Relaxed structures from a DFT study of these cases:
- an O vacancy with added 2 H near the interface of amorphous SiO2 on amorphous InGaZnO4
- an O vacancy near the interface of amorphous SiO2 on amorphous InGaZnO4

They can include metastable forms and reference structures, such as a clean host or a free molecule. Learned potentials proposed many of the starting structures, and made any amorphous part.

A periodic cell (Ga20H2In20O149Si35Zn20), relaxed in r2SCAN:
246
Lattice="11 0 0 0 11 0 0 0 26.3236" pbc="T T T"
O 6.468 4.609 0.037
Si 9.089 10.026 0.003
O 9.671 0.602 0.108
O 6.702 1.972 0.371
O 1.421 7.598 0.447
H 1.961 2.598 0.524
Zn 8.652 2.275 0.618
O 4.299 3.171 0.592
Ga 6.181 0.264 0.716
Zn 0.266 5.836 0.657
O 2.08 10.795 0.693
In 5.239 6.114 0.966
O 9.34 6.104 1.025
O 6.266 7.966 1.282
O 9.532 9.204 1.286
In 8.325 7.61 1.951
Zn 3.077 3.896 2.052
O 1.1 4.623 2.091
Ga 1.147 8.474 2.095
O 9.065 3.209 2.203
In 2.077 0.895 2.375
O 6.251 10.799 2.463
Zn 5.049 9.135 2.648
O 4.36 5.311 2.699
Ga 10.754 3.508 2.841
O 2.906 8.287 2.808
O 0.396 1.823 3.132
O 0.066 7.319 3.084
O 0.947 10.067 3.136
O 6.076 2.777 3.171
O 3.746 10.762 3.276
O 3.124 2.459 3.428
Zn 7.935 2.43 3.553
Ga 5.692 4.467 3.77
O 8.196 8.477 3.826
O 7.132 5.605 3.938
Zn 3.827 6.894 3.862
Zn 7.569 10.265 3.89
In 5.187 1.097 4.026
Zn 0.882 5.773 4.005
Ga 2.511 9.684 4.125
O 8.693 0.788 4.269
O 5.255 8.137 4.358
O 10.496 4.381 4.507
In 10.766 0.532 4.69
In 10.061 8.091 4.779
O 2.526 6.036 4.962
Zn 6.934 7.317 5.044
Ga 2.695 2.164 5.239
O 1.883 0.507 5.328
O 6.31 10.817 5.312
O 4.875 4.507 5.442
In 8.533 4.855 5.374
O 7.404 3.074 5.586
O 2.779 8.925 5.726
O 10.704 9.75 5.766
O 4.392 1.822 5.901
O 8.739 6.859 5.918
Zn 5.165 9.27 6.028
O 0.305 6.901 6.08
O 10.235 1.767 6.348
O 1.974 3.507 6.311
Ga 3.291 4.923 6.332
In 8.034 1.162 6.401
Zn 10.974 3.564 6.413
Ga 1.99 7.455 6.538
Ga 5.756 3.452 6.738
O 6.329 7.878 7.008
In 2.087 10.425 7.226
O 9.547 4.681 7.31
O 3.147 6.346 7.47
Ga 10.079 6.558 7.49
O 8.292 10.438 7.526
O 6.231 1.769 7.632
Zn 10.155 9.732 7.643
O 4.333 10.1 7.597
Ga 4.596 0.921 7.7
O 6.685 4.858 7.666
O 4.104 3.841 7.909
Ga 7.627 8.774 7.957
O 2.818 1.229 8.148
O 1.641 8.557 8.152
O 9.322 8.052 8.325
Zn 10.442 1.578 8.392
Zn 5.719 6.555 8.401
O 8.578 2.163 8.485
Ga 2.468 2.992 8.453
O 0.425 10.928 8.464
Ga 8.05 3.978 8.61
O 0.626 3.192 8.763
O 0.454 6.087 8.753
Ga 6.903 1.422 9.436
In 2.339 6.928 9.413
O 4.399 7.606 9.523
O 6.908 9.052 9.644
O 5.092 0.685 9.708
Ga 10.835 4.632 9.658
In 4.824 9.58 9.78
O 6.697 3.258 9.935
Zn 4.91 4.072 9.852
O 9 4.894 9.932
Zn 0.983 9.639 9.984
O 3.187 3.004 10.248
O 6.302 6.052 10.433
O 3.524 5.523 10.591
O 2.889 10.104 10.761
O 10.36 10.334 10.842
O 7.716 0.669 10.911
In 8.426 9.596 10.94
In 3.191 1.107 11
O 1.41 7.995 11.077
Ga 7.962 5.828 11.211
O 0.578 4.964 11.325
Ga 4.805 6.711 11.329
O 9.794 2.525 11.409
Zn 2.401 4.237 11.529
O 8.98 7.296 11.665
Ga 10.601 0.902 11.81
In 7.759 2.66 11.824
O 1.302 1.602 11.961
O 4.787 8.485 12.05
In 0.154 6.908 12.333
O 5.715 2.516 12.357
Zn 10.595 3.842 12.6
O 7.628 4.647 12.595
In 2.705 8.931 12.726
O 7.596 9.45 12.852
O 3.615 1.112 13.085
O 4.58 5.721 13.097
O 9.939 0.064 13.388
O 2.192 6.864 13.38
Si 5.125 1.538 13.548
O 2.469 4.162 13.466
Ga 5.764 9.198 13.531
O 5.945 0.131 13.631
O 10.229 5.507 13.623
Zn 8.517 7.871 13.569
Zn 7.922 0.206 13.675
O 10.416 8.393 13.684
O 1.373 10.165 13.768
In 5.971 4.221 13.899
Si 3.117 5.624 13.897
In 1.902 2.03 13.991
O 8.22 2.1 13.993
O 10.861 2.701 14.136
Si 10.833 9.892 14.134
O 6.614 7.758 14.426
O 4.063 9.238 14.496
O 5.13 2.528 14.8
Si 9.463 2.558 14.954
Si 9.742 5.457 15.161
O 8.636 6.652 15.39
O 9.069 4.034 15.511
O 3.384 5.668 15.494
O 6.343 5.293 15.553
Si 6.981 6.728 15.634
O 10.327 10.035 15.69
O 2.072 2.024 15.976
O 0.018 5.692 16.106
Si 4.027 9.724 16.059
O 9.717 1.566 16.2
O 5.325 10.671 16.232
O 7.854 10.814 16.426
O 2.704 10.521 16.516
Si 9.463 0.028 16.624
Si 3.541 5.144 17.021
Si 2.427 1.01 17.146
O 4.334 3.761 17.073
O 6.648 7.387 17.071
O 4.237 8.494 17.072
Si 6.469 0.235 17.199
O 6.274 1.829 17.406
O 2.04 4.984 17.645
Si 0.527 5.554 17.618
Si 4.911 2.55 17.943
Si 5.24 7.517 17.87
O 3.746 1.429 18.015
O 4.403 6.145 17.969
O 1.22 0.949 18.228
O 0.511 7.061 18.224
O 9.864 10.799 18.164
O 10.506 4.63 18.488
O 6.42 10.543 18.661
Si 10.844 0.764 19.026
O 10.006 2.136 19.244
O 5.686 8.106 19.324
O 5.286 3.121 19.425
O 2.531 8.219 19.535
Si 10.237 3.644 19.743
Si 1.104 7.459 19.657
Si 5.828 9.647 19.854
O 4.31 10.032 20.302
O 3.02 4.004 20.413
O 0.102 8.453 20.449
O 0.148 0.104 20.465
O 1.327 6.101 20.495
O 0.541 3.598 20.683
Si 4.605 3.884 20.657
O 9.003 4.157 20.695
O 5.129 5.41 20.844
Si 3.259 8.921 20.81
Si 1.691 4.638 21.045
O 6.727 9.857 21.173
Si 0.521 9.78 21.293
O 3.943 7.736 21.693
O 2.102 9.681 21.651
O 4.859 3.069 22.029
Si 4.898 6.48 22.032
Si 8.701 4.023 22.282
O 6.372 7.004 22.382
O 7.438 3.068 22.55
O 1.807 4.799 22.643
O 10.736 9.813 22.689
Si 6.673 10.411 22.71
O 6.007 0.878 22.822
O 8.79 8.027 22.852
Si 5.997 2.471 22.999
O 10.047 3.516 23.026
O 8.372 5.438 23.059
O 8.243 10.593 23.138
Si 7.701 6.913 23.25
O 4.238 5.684 23.309
Si 9.35 9.452 23.388
O 5.904 9.388 23.663
Si 2.751 5.285 23.841
O 5.621 2.893 24.52
O 2.151 6.638 24.518
Si 10.43 3.602 24.598
O 0.586 2.477 24.884
O 2.766 3.995 24.852
O 7.372 6.997 24.859
O 2.905 1.168 24.965
O 2.663 9.327 25.022
O 9.67 9.367 24.977
O 10.76 5.065 25.202
O 9 3.27 25.349
Si 2.159 2.571 25.37
In 5.937 8.637 25.524
Si 2.572 7.786 25.585
In 8.409 5.303 25.729
Si 3.09 10.732 25.774
H 10.437 0.83 25.881
O 4.122 7.446 26.027
Si 5.686 3.165 26.123
O 7.461 10.194 26.187
O 4.683 10.535 26.203

A periodic cell (Ga20H2In20O149Si35Zn20), relaxed in r2SCAN:
246
Lattice="11 0 0 0 11 0 0 0 26.3236" pbc="T T T"
O 7.551 9.951 0.021
Si 9.223 9.946 0.133
O 6.759 1.863 0.266
O 9.749 0.404 0.436
O 2.584 0.995 0.36
Zn 8.905 2.031 0.619
O 1.232 7.556 0.558
Ga 6.295 0.162 0.702
Zn 0.172 5.868 0.716
In 5.079 5.977 0.771
H 2.486 3.516 1.01
O 9.219 5.905 1.07
O 6.311 7.702 1.268
O 9.691 8.912 1.318
In 8.335 7.391 2.114
Ga 0.479 8.503 2.104
O 8.816 3.15 2.182
In 1.87 0.981 2.261
O 0.721 4.763 2.269
O 6.149 10.768 2.468
O 4.242 5.293 2.559
Zn 5.37 8.95 2.611
Ga 10.425 3.578 2.899
Zn 2.523 4.283 2.908
O 2.133 8.095 3.021
O 0.691 10.232 2.999
O 5.839 2.749 3.123
O 3.45 10.734 3.11
O 0.27 1.966 3.167
O 10.448 7.327 3.207
Zn 7.689 2.378 3.509
O 2.959 2.48 3.502
Ga 5.538 4.474 3.693
Zn 3.485 6.9 3.67
In 4.891 1.049 3.924
O 6.992 5.62 3.91
O 7.869 8.49 3.858
Ga 2.245 9.666 4.006
Zn 7.354 10.313 4.053
Zn 0.462 5.927 4.154
O 4.949 8.027 4.25
O 8.52 0.802 4.341
In 10.631 0.582 4.639
O 10.179 4.393 4.593
O 2.337 5.557 4.552
In 9.702 8.234 4.942
Zn 6.646 7.281 5.037
O 5.894 10.739 5.244
O 1.726 0.542 5.336
Ga 2.542 2.172 5.293
O 4.758 4.578 5.391
O 7.209 3.068 5.544
In 8.266 4.88 5.481
O 2.633 9.003 5.679
O 10.691 9.79 5.773
O 4.274 1.885 5.907
O 0.171 6.938 6.026
O 8.536 6.881 6.023
Zn 4.83 9.215 5.963
Ga 3.115 4.966 6.199
O 10.15 1.783 6.364
O 1.83 3.515 6.381
Zn 10.825 3.598 6.381
In 7.99 1.289 6.458
Ga 1.745 7.668 6.599
Ga 5.57 3.449 6.684
O 6.137 7.897 6.946
O 8.177 10.376 7.228
In 1.936 10.526 7.217
O 9.435 4.704 7.342
O 2.913 6.426 7.26
Ga 9.948 6.575 7.506
Ga 4.495 0.909 7.643
O 6.121 1.776 7.632
O 6.612 4.859 7.581
Zn 10.027 9.824 7.649
O 4.158 10.104 7.613
O 3.994 3.95 7.872
Ga 7.49 8.786 7.853
O 2.728 1.285 8.138
O 1.516 8.643 8.191
O 9.21 8.113 8.302
Zn 10.366 1.659 8.437
Ga 2.372 3.054 8.411
Zn 5.678 6.538 8.36
O 8.477 2.189 8.48
O 0.297 10.982 8.497
Ga 7.941 4.006 8.618
O 0.356 6.136 8.736
O 0.54 3.231 8.81
In 2.269 6.935 9.368
O 4.323 7.591 9.433
Ga 6.73 1.476 9.451
O 6.829 9.162 9.548
O 4.972 0.703 9.706
Ga 10.753 4.677 9.663
In 4.721 9.583 9.734
Zn 4.796 4.091 9.812
O 6.592 3.318 9.917
O 8.92 4.904 9.934
Zn 0.894 9.667 10.009
O 3.104 3.036 10.214
O 6.29 6.136 10.394
O 3.459 5.548 10.56
O 2.811 10.123 10.744
O 7.639 0.724 10.856
In 8.338 9.673 10.884
O 10.292 10.368 10.888
In 3.119 1.134 10.965
O 1.365 8.005 11.046
Ga 7.922 5.866 11.215
O 0.513 5.005 11.321
Ga 4.765 6.729 11.278
O 9.764 2.546 11.428
Zn 2.326 4.254 11.507
O 8.973 7.306 11.669
In 7.738 2.673 11.819
Ga 10.57 0.931 11.858
O 1.268 1.638 11.974
O 4.769 8.518 11.972
O 5.698 2.533 12.32
In 0.131 6.945 12.342
Zn 10.55 3.89 12.62
O 7.62 4.661 12.582
In 2.691 8.963 12.687
O 7.597 9.513 12.824
O 3.593 1.128 13.045
O 4.579 5.74 13.031
O 2.198 6.902 13.333
O 9.925 0.101 13.449
O 2.465 4.195 13.443
Si 5.105 1.548 13.499
Zn 8.524 7.93 13.536
Ga 5.768 9.217 13.459
O 5.938 0.154 13.617
O 10.314 5.546 13.704
O 10.415 8.434 13.713
O 1.378 10.2 13.74
Zn 7.913 0.23 13.796
Si 3.122 5.661 13.841
In 5.953 4.232 13.873
In 1.9 2.06 13.997
O 8.216 2.149 14.029
O 10.857 2.736 14.134
Si 10.852 9.929 14.157
O 6.625 7.753 14.329
O 4.09 9.259 14.439
O 5.109 2.531 14.754
Si 9.472 2.612 14.977
Si 9.782 5.518 15.23
O 3.419 5.738 15.428
O 8.652 6.701 15.38
O 6.367 5.316 15.506
O 9.108 4.089 15.551
Si 6.996 6.756 15.566
O 10.432 10.097 15.736
O 1.999 2.023 15.994
Si 4.064 9.72 16.009
O 9.754 1.635 16.232
O 5.405 10.595 16.243
O 10.99 5.784 16.26
O 7.929 10.853 16.341
O 2.771 10.561 16.45
Si 9.531 0.091 16.635
O 4.408 3.77 16.88
Si 3.617 5.151 16.924
O 6.641 7.452 16.976
O 4.186 8.459 16.996
Si 2.454 1.012 17.135
Si 6.548 0.236 17.159
O 6.31 1.826 17.335
O 2.143 4.907 17.563
Si 0.65 5.502 17.695
Si 4.954 2.601 17.821
Si 5.242 7.536 17.791
O 4.461 6.132 17.907
O 3.782 1.493 17.956
O 9.863 10.868 18.191
O 1.311 0.826 18.275
O 0.738 6.936 18.448
O 10.734 4.496 18.576
O 6.611 10.573 18.634
Si 10.954 0.646 19.111
O 5.31 3.311 19.233
O 5.711 8.151 19.219
O 10.284 2.063 19.518
O 2.736 8.292 19.589
Si 1.466 7.309 19.823
Si 5.976 9.655 19.79
Si 10.584 3.594 19.902
O 4.494 10.175 20.248
O 0.216 10.787 20.449
O 2.005 5.97 20.548
Si 4.94 3.943 20.651
O 0.918 3.601 20.8
O 5.118 5.554 20.773
O 0.449 8.145 20.768
Si 3.481 9.056 20.815
O 9.437 4.212 20.888
O 3.397 3.684 21.019
O 6.891 9.655 21.111
Si 2.083 4.555 21.322
Si 0.715 9.611 21.422
O 5.874 3.229 21.733
O 4.286 7.955 21.685
O 2.322 9.767 21.715
Si 5.113 6.61 21.996
O 6.675 6.871 22.292
Si 9.201 3.877 22.453
O 6.319 0.759 22.594
O 8.256 2.582 22.554
Si 6.877 10.232 22.643
Si 6.678 2.309 22.753
O 10.953 9.663 22.828
O 2.034 4.923 22.909
O 9.072 7.775 22.996
O 8.435 10.339 23.093
O 10.58 3.559 23.229
O 8.492 5.163 23.238
O 4.404 5.991 23.341
Si 7.899 6.716 23.305
H 3.058 0.023 23.474
Si 9.553 9.254 23.499
O 6.044 9.314 23.655
Si 2.918 5.753 23.973
O 3.356 0.55 24.223
O 6.318 2.863 24.22
O 2.215 7.148 24.412
Si 10.921 3.743 24.811
O 7.413 6.823 24.867
O 9.76 9.251 25.091
O 1.331 2.965 25.187
O 10.948 5.292 25.229
O 3.112 4.864 25.343
In 6.035 8.538 25.533
O 9.523 3.241 25.561
Si 5.889 2.968 25.747
In 8.418 5.081 25.738
O 2.378 9.545 25.661
Si 3.279 10.902 25.706
Si 2.434 7.942 25.826
O 4.292 2.722 25.859
Si 2.764 3.329 25.898
O 3.999 7.582 26.233
O 4.801 10.443 26.206
O 6.375 4.448 26.275

A periodic cell (Ga20H2In20O149Si35Zn20, charge +2), relaxed in r2SCAN:
246
Lattice="11 0 0 0 11 0 0 0 26.3236" pbc="T T T"
O 4.828 10.277 0.001
O 6.503 4.429 0.072
O 7.679 9.965 0.136
Si 9.331 9.953 0.146
O 6.91 1.752 0.243
O 4.504 2.691 0.261
H 2.077 2.554 0.509
Zn 0.323 5.721 0.521
O 1.439 7.433 0.511
O 9.904 0.434 0.586
Zn 8.851 2.079 0.571
Ga 6.314 0.101 0.755
O 2.157 10.58 0.756
In 5.355 5.934 0.974
O 9.393 5.932 0.999
O 6.651 7.51 1.125
O 9.921 8.889 1.227
In 0.774 0.68 1.649
O 0.868 4.663 2.124
In 8.541 7.412 2.101
Ga 0.688 8.401 2.067
O 8.926 3.133 2.164
O 6.255 10.923 2.527
O 4.326 5.31 2.607
Ga 10.523 3.618 2.875
Zn 2.586 4.246 2.93
O 2.278 8.235 3.024
O 5.983 2.835 3.132
O 0.547 10.149 3.125
O 0.31 1.956 3.153
O 10.585 7.292 3.186
Zn 5.069 9.482 3.247
O 3.604 10.732 3.239
Zn 7.796 2.397 3.54
O 3.15 2.616 3.661
Zn 3.512 6.948 3.711
Ga 5.603 4.502 3.784
O 8.039 8.551 3.799
In 4.883 1.238 3.915
O 7.084 5.624 3.901
Ga 2.227 9.867 4.032
Zn 7.443 10.353 4.088
Zn 0.522 5.917 4.237
O 5.046 7.92 4.311
O 8.593 0.84 4.417
O 2.396 5.579 4.544
O 10.266 4.391 4.573
In 10.702 0.64 4.757
In 9.842 8.287 4.904
Zn 6.789 7.331 5.016
O 5.803 10.604 5.084
Ga 2.622 2.193 5.348
O 1.788 0.558 5.362
O 4.843 4.629 5.459
In 8.338 4.899 5.503
O 7.279 3.094 5.579
O 2.666 9.042 5.667
O 10.736 9.826 5.846
O 8.626 6.92 5.94
O 4.37 1.904 5.983
O 0.241 6.975 6.024
Zn 4.836 9.156 6.07
Ga 3.177 4.993 6.215
O 10.241 1.845 6.428
O 1.903 3.556 6.41
Zn 10.917 3.654 6.494
In 8.105 1.371 6.55
Ga 1.809 7.713 6.614
Ga 5.621 3.46 6.751
O 6.214 7.899 6.966
O 8.208 10.405 7.197
O 9.495 4.763 7.332
O 2.969 6.461 7.256
In 1.99 10.541 7.266
Ga 10.002 6.621 7.502
O 6.683 4.873 7.609
Ga 4.551 0.918 7.709
O 6.206 1.761 7.676
Zn 10.056 9.86 7.711
O 4.196 10.114 7.663
O 4.059 3.98 7.916
Ga 7.521 8.839 7.881
O 2.768 1.321 8.125
O 1.551 8.664 8.206
O 9.236 8.137 8.278
Zn 5.734 6.56 8.404
O 0.345 0.009 8.531
O 8.563 2.234 8.529
Ga 2.439 3.086 8.451
Zn 10.44 1.691 8.559
Ga 7.968 4.021 8.684
O 0.402 6.175 8.729
O 0.592 3.295 8.798
In 2.31 6.963 9.389
O 4.359 7.608 9.445
Ga 6.752 1.471 9.516
O 6.865 9.187 9.573
O 4.988 0.715 9.728
Ga 10.79 4.731 9.673
In 4.755 9.588 9.812
O 6.628 3.316 9.949
Zn 4.843 4.109 9.883
O 8.958 4.959 9.941
Zn 0.924 9.678 10.067
O 3.145 3.039 10.245
O 6.289 6.115 10.41
O 3.474 5.561 10.568
O 2.834 10.129 10.769
O 7.663 0.703 10.889
O 10.294 10.37 10.876
In 3.13 1.14 11.015
In 8.356 9.632 10.973
O 1.393 8.001 11.068
Ga 7.928 5.87 11.248
O 0.547 5.012 11.326
Ga 4.776 6.723 11.324
O 9.768 2.535 11.412
Zn 2.358 4.266 11.533
O 8.943 7.348 11.662
Ga 10.569 0.921 11.88
In 7.752 2.645 11.891
O 1.266 1.64 11.975
O 4.783 8.517 11.998
O 5.699 2.508 12.34
In 0.153 6.936 12.363
Zn 10.579 3.86 12.605
O 7.594 4.655 12.589
In 2.703 8.949 12.744
O 7.592 9.495 12.897
O 4.571 5.729 13.05
O 3.591 1.116 13.077
O 9.911 0.075 13.442
O 2.197 6.887 13.379
Si 5.103 1.541 13.537
O 2.454 4.187 13.458
Ga 5.763 9.199 13.528
O 10.214 5.524 13.62
Zn 8.52 7.897 13.583
O 5.924 0.141 13.656
O 10.417 8.412 13.698
O 1.366 10.195 13.734
Zn 7.897 0.2 13.881
In 5.947 4.232 13.912
Si 3.122 5.642 13.885
In 1.901 2.056 14.015
O 8.214 2.122 14.04
O 10.852 2.707 14.13
Si 10.842 9.908 14.154
O 6.605 7.711 14.359
O 4.077 9.211 14.485
O 5.095 2.541 14.779
Si 9.475 2.58 14.99
Si 9.763 5.488 15.177
O 8.647 6.678 15.388
O 9.109 4.061 15.545
O 3.458 5.666 15.463
O 6.375 5.284 15.557
Si 6.989 6.732 15.609
O 10.4 10.045 15.723
O 2.066 2.032 15.995
O 0.056 5.751 16.091
Si 4.047 9.685 16.061
O 9.74 1.573 16.221
O 5.393 10.559 16.255
O 7.908 10.79 16.385
O 2.745 10.531 16.468
Si 9.515 0.03 16.645
O 4.39 3.731 17.025
Si 3.61 5.12 16.988
O 6.642 7.439 17.014
Si 2.461 1 17.14
O 4.19 8.444 17.071
Si 6.523 0.176 17.205
O 6.313 1.772 17.355
O 2.107 4.969 17.587
Si 0.603 5.551 17.588
Si 5.25 7.503 17.849
Si 4.966 2.522 17.897
O 3.791 1.412 17.991
O 4.473 6.1 17.954
O 1.271 0.888 18.233
O 9.884 10.79 18.188
O 0.595 7.024 18.265
O 10.617 4.575 18.429
O 6.518 10.517 18.686
Si 10.902 0.726 19.046
O 10.09 2.11 19.265
O 5.721 8.076 19.299
O 5.373 3.111 19.362
O 2.615 8.175 19.568
Si 10.363 3.627 19.704
Si 1.186 7.417 19.698
Si 5.906 9.597 19.86
O 4.397 10.007 20.321
O 3.117 4.015 20.366
O 0.216 0.066 20.484
O 0.18 8.417 20.481
Si 4.698 3.863 20.6
O 9.139 4.208 20.623
O 1.404 6.081 20.576
O 0.647 3.572 20.676
O 5.247 5.373 20.841
Si 3.349 8.891 20.828
Si 1.799 4.604 21.061
O 6.799 9.711 21.203
Si 0.609 9.746 21.308
O 4.051 7.71 21.712
O 2.191 9.653 21.67
O 4.941 2.995 21.951
Si 5.019 6.455 22.015
Si 8.79 3.964 22.173
O 7.553 2.951 22.298
O 6.499 7.001 22.337
O 6.085 0.771 22.739
O 1.976 4.687 22.67
O 10.841 9.793 22.72
Si 6.771 10.305 22.722
Si 6.14 2.368 22.812
O 10.084 3.389 22.968
O 8.44 5.338 23.014
O 8.931 7.96 22.979
O 8.335 10.532 23.141
Si 7.81 6.832 23.216
O 4.394 5.655 23.317
Si 9.467 9.428 23.439
O 6.061 9.337 23.788
Si 2.939 5.157 23.855
H 0.565 1.581 24.232
O 5.923 2.85 24.353
Si 10.411 3.456 24.545
O 2.304 6.426 24.656
O 3.043 3.85 24.846
O 7.416 6.823 24.817
O 0.497 2.277 24.896
O 9.816 9.456 25.023
O 3.142 0.987 25.113
O 2.814 9.123 25.121
O 10.785 4.9 25.155
O 8.965 3.176 25.313
In 6.13 8.471 25.599
Si 3.101 2.506 25.749
In 8.453 5.202 25.696
Si 2.662 7.599 25.718
Si 5.977 2.94 25.944
Si 3.233 10.519 25.889
O 4.221 7.285 26.205

A periodic cell (Ga20H2In20O149Si35Zn20), relaxed in r2SCAN:
246
Lattice="11 0 0 0 11 0 0 0 26.3236" pbc="T T T"
O 6.759 4.498 0.021
O 4.697 10.248 0.085
O 7.679 10.073 0.177
Si 9.353 10.089 0.161
O 6.661 1.862 0.397
O 1.589 7.372 0.54
O 9.914 0.549 0.645
O 4.489 3.652 0.586
Zn 0.447 5.715 0.593
Zn 8.72 2.108 0.658
O 1.954 10.268 0.707
Ga 6.218 0.129 0.755
In 5.398 5.791 1.012
O 9.536 5.959 1.036
H 1.964 2.253 1.06
O 6.698 7.457 1.142
O 10.004 8.98 1.149
In 0.93 0.858 1.613
Ga 1 8.632 1.929
Zn 2.905 3.588 1.966
In 8.665 7.531 1.955
O 9.008 3.21 2.191
O 1.062 4.63 2.16
O 6.098 10.777 2.511
O 4.314 5.464 2.708
O 2.716 8.515 2.845
Zn 4.619 9.45 2.803
Ga 10.637 3.621 2.899
O 6.032 2.872 3.149
O 10.964 7.431 3.078
O 0.653 10.238 3.074
O 3.564 0.006 3.34
O 0.385 2 3.306
Zn 7.854 2.508 3.559
O 3.346 2.852 3.662
O 8.183 8.555 3.691
Ga 5.478 4.497 3.821
Zn 3.665 7.04 3.752
O 6.991 5.614 3.941
Zn 0.818 5.871 3.917
Zn 7.415 10.297 3.903
In 5.022 1.277 4.029
Ga 2.231 10.041 4.099
O 8.567 0.836 4.262
O 5.148 8.242 4.296
O 10.348 4.541 4.517
In 10.635 0.654 4.729
In 9.985 8.184 4.798
O 2.421 6.158 4.928
Zn 6.829 7.394 4.892
Ga 2.58 2.265 5.19
O 6.176 10.934 5.3
O 1.74 0.629 5.39
In 8.36 4.95 5.43
O 4.807 4.662 5.526
O 7.281 3.139 5.599
O 2.583 9.09 5.644
O 10.581 9.855 5.772
O 8.607 6.972 5.867
O 4.27 1.919 5.992
Zn 5.049 9.35 5.978
O 0.208 7.011 6.106
O 1.87 3.592 6.337
Ga 3.162 5.017 6.292
In 7.902 1.232 6.393
O 10.096 1.899 6.351
Zn 10.875 3.684 6.379
Ga 1.911 7.581 6.477
Ga 5.616 3.506 6.774
O 6.222 7.946 6.949
In 2.003 10.51 7.242
O 9.454 4.784 7.309
O 3.038 6.447 7.422
Ga 10.019 6.633 7.511
O 8.182 10.496 7.491
O 4.243 10.149 7.577
Ga 4.513 0.97 7.7
O 6.146 1.833 7.662
O 6.617 4.91 7.672
Zn 10.052 9.823 7.654
O 4.01 3.94 7.943
Ga 7.526 8.821 7.898
O 2.747 1.271 8.245
O 1.575 8.638 8.164
O 9.227 8.122 8.303
Zn 10.363 1.667 8.376
Zn 5.654 6.601 8.351
O 0.327 0.007 8.459
O 8.496 2.219 8.495
Ga 2.398 3.054 8.457
Ga 7.964 4.024 8.631
O 0.558 3.253 8.777
O 0.372 6.154 8.78
Ga 6.832 1.463 9.449
In 2.286 6.977 9.382
O 4.359 7.627 9.49
O 6.845 9.082 9.607
O 5.041 0.703 9.714
Ga 10.774 4.683 9.673
In 4.763 9.605 9.75
Zn 4.844 4.12 9.864
O 8.941 4.911 9.947
O 6.627 3.3 9.954
Zn 0.934 9.655 9.971
O 3.135 3.05 10.264
O 6.26 6.083 10.435
O 3.456 5.579 10.588
O 2.841 10.118 10.739
O 10.312 10.331 10.838
O 7.678 0.692 10.899
In 8.372 9.607 10.899
In 3.135 1.129 10.957
O 1.38 8.009 11.082
Ga 7.911 5.853 11.226
O 0.529 4.982 11.336
Ga 4.762 6.736 11.318
O 9.766 2.531 11.419
Zn 2.359 4.28 11.537
O 8.952 7.31 11.657
Ga 10.565 0.901 11.804
In 7.738 2.685 11.825
O 1.264 1.599 11.953
O 4.753 8.503 12.04
In 0.133 6.914 12.342
O 5.71 2.518 12.366
Zn 10.574 3.84 12.619
O 7.598 4.663 12.606
In 2.686 8.941 12.716
O 7.563 9.467 12.819
O 3.597 1.111 13.044
O 4.554 5.726 13.084
O 9.918 0.062 13.389
O 2.174 6.878 13.398
Si 5.097 1.537 13.54
O 2.437 4.177 13.469
Ga 5.75 9.198 13.523
Zn 7.9 0.22 13.642
O 10.215 5.507 13.638
Zn 8.502 7.895 13.552
O 5.921 0.134 13.66
O 10.396 8.398 13.685
O 1.362 10.171 13.753
In 5.936 4.223 13.901
Si 3.1 5.633 13.9
In 1.893 2.028 13.972
O 8.206 2.101 14.004
O 10.849 2.687 14.149
Si 10.824 9.896 14.129
O 6.635 7.754 14.401
O 4.073 9.218 14.508
O 5.077 2.53 14.79
Si 9.451 2.546 14.971
Si 9.741 5.45 15.181
O 8.643 6.648 15.418
O 9.069 4.025 15.53
O 6.341 5.3 15.545
O 3.406 5.656 15.493
Si 6.989 6.731 15.624
O 10.356 10.034 15.692
O 2.12 2.036 15.951
O 0.029 5.668 16.118
Si 4.048 9.693 16.073
O 9.7 1.549 16.217
O 5.379 10.585 16.29
O 2.739 10.528 16.493
O 7.894 10.744 16.507
Si 9.496 0.005 16.65
Si 3.581 5.124 17.016
O 6.638 7.41 17.047
Si 2.478 1.02 17.116
O 4.393 3.752 17.069
O 4.198 8.458 17.093
Si 6.508 0.184 17.253
O 6.32 1.788 17.384
O 2.082 4.952 17.637
Si 0.567 5.517 17.618
Si 4.97 2.53 17.923
Si 5.244 7.507 17.872
O 3.796 1.42 17.994
O 4.438 6.117 17.98
O 1.276 0.966 18.197
O 0.552 7.021 18.236
O 9.949 10.757 18.176
O 10.578 4.566 18.494
O 6.447 10.559 18.753
Si 10.937 0.72 19.028
O 10.08 2.072 19.279
O 5.717 8.089 19.322
O 5.366 3.084 19.406
O 2.591 8.116 19.587
Si 1.135 7.406 19.677
Si 10.347 3.58 19.753
Si 5.848 9.611 19.906
O 4.322 9.972 20.34
O 0.32 0.054 20.444
O 3.15 4.069 20.411
O 1.307 6.045 20.517
O 0.147 8.42 20.462
Si 4.728 3.862 20.648
O 0.674 3.521 20.668
O 9.122 4.09 20.71
O 5.337 5.355 20.86
Si 3.326 8.813 20.857
Si 1.781 4.609 21.044
Si 0.609 9.732 21.306
O 6.695 9.75 21.273
O 4.07 7.644 21.721
O 2.17 9.547 21.72
O 4.95 3.008 22.009
Si 5.056 6.406 22.057
Si 8.82 3.951 22.291
O 6.508 6.974 22.454
O 7.517 3.045 22.567
O 1.912 4.781 22.639
O 10.818 9.848 22.689
Si 6.738 10.359 22.791
O 6.047 0.824 22.867
H 2.248 1.76 22.906
Si 6.082 2.425 23
O 10.131 3.365 23.039
O 8.57 5.407 23.012
O 8.921 8.055 22.957
O 8.32 10.624 23.084
O 4.399 5.551 23.299
Si 7.881 6.867 23.263
Si 9.444 9.528 23.428
Si 2.958 4.999 23.836
O 6.107 9.373 23.889
Si 2.247 2.082 24.333
O 5.712 2.853 24.525
Si 10.525 3.375 24.617
O 2.986 3.539 24.575
O 2.404 6.191 24.79
O 0.706 2.286 24.878
O 7.583 6.863 24.868
O 9.778 9.619 25.001
O 2.934 0.799 25.11
O 2.859 8.955 25.053
O 10.836 4.867 25.201
O 9.099 3.071 25.375
In 8.638 5.184 25.717
Si 2.785 7.461 25.727
In 6.198 8.417 25.664
Si 3.105 10.36 25.882
Si 5.815 3.161 26.114
O 4.349 7.216 26.186
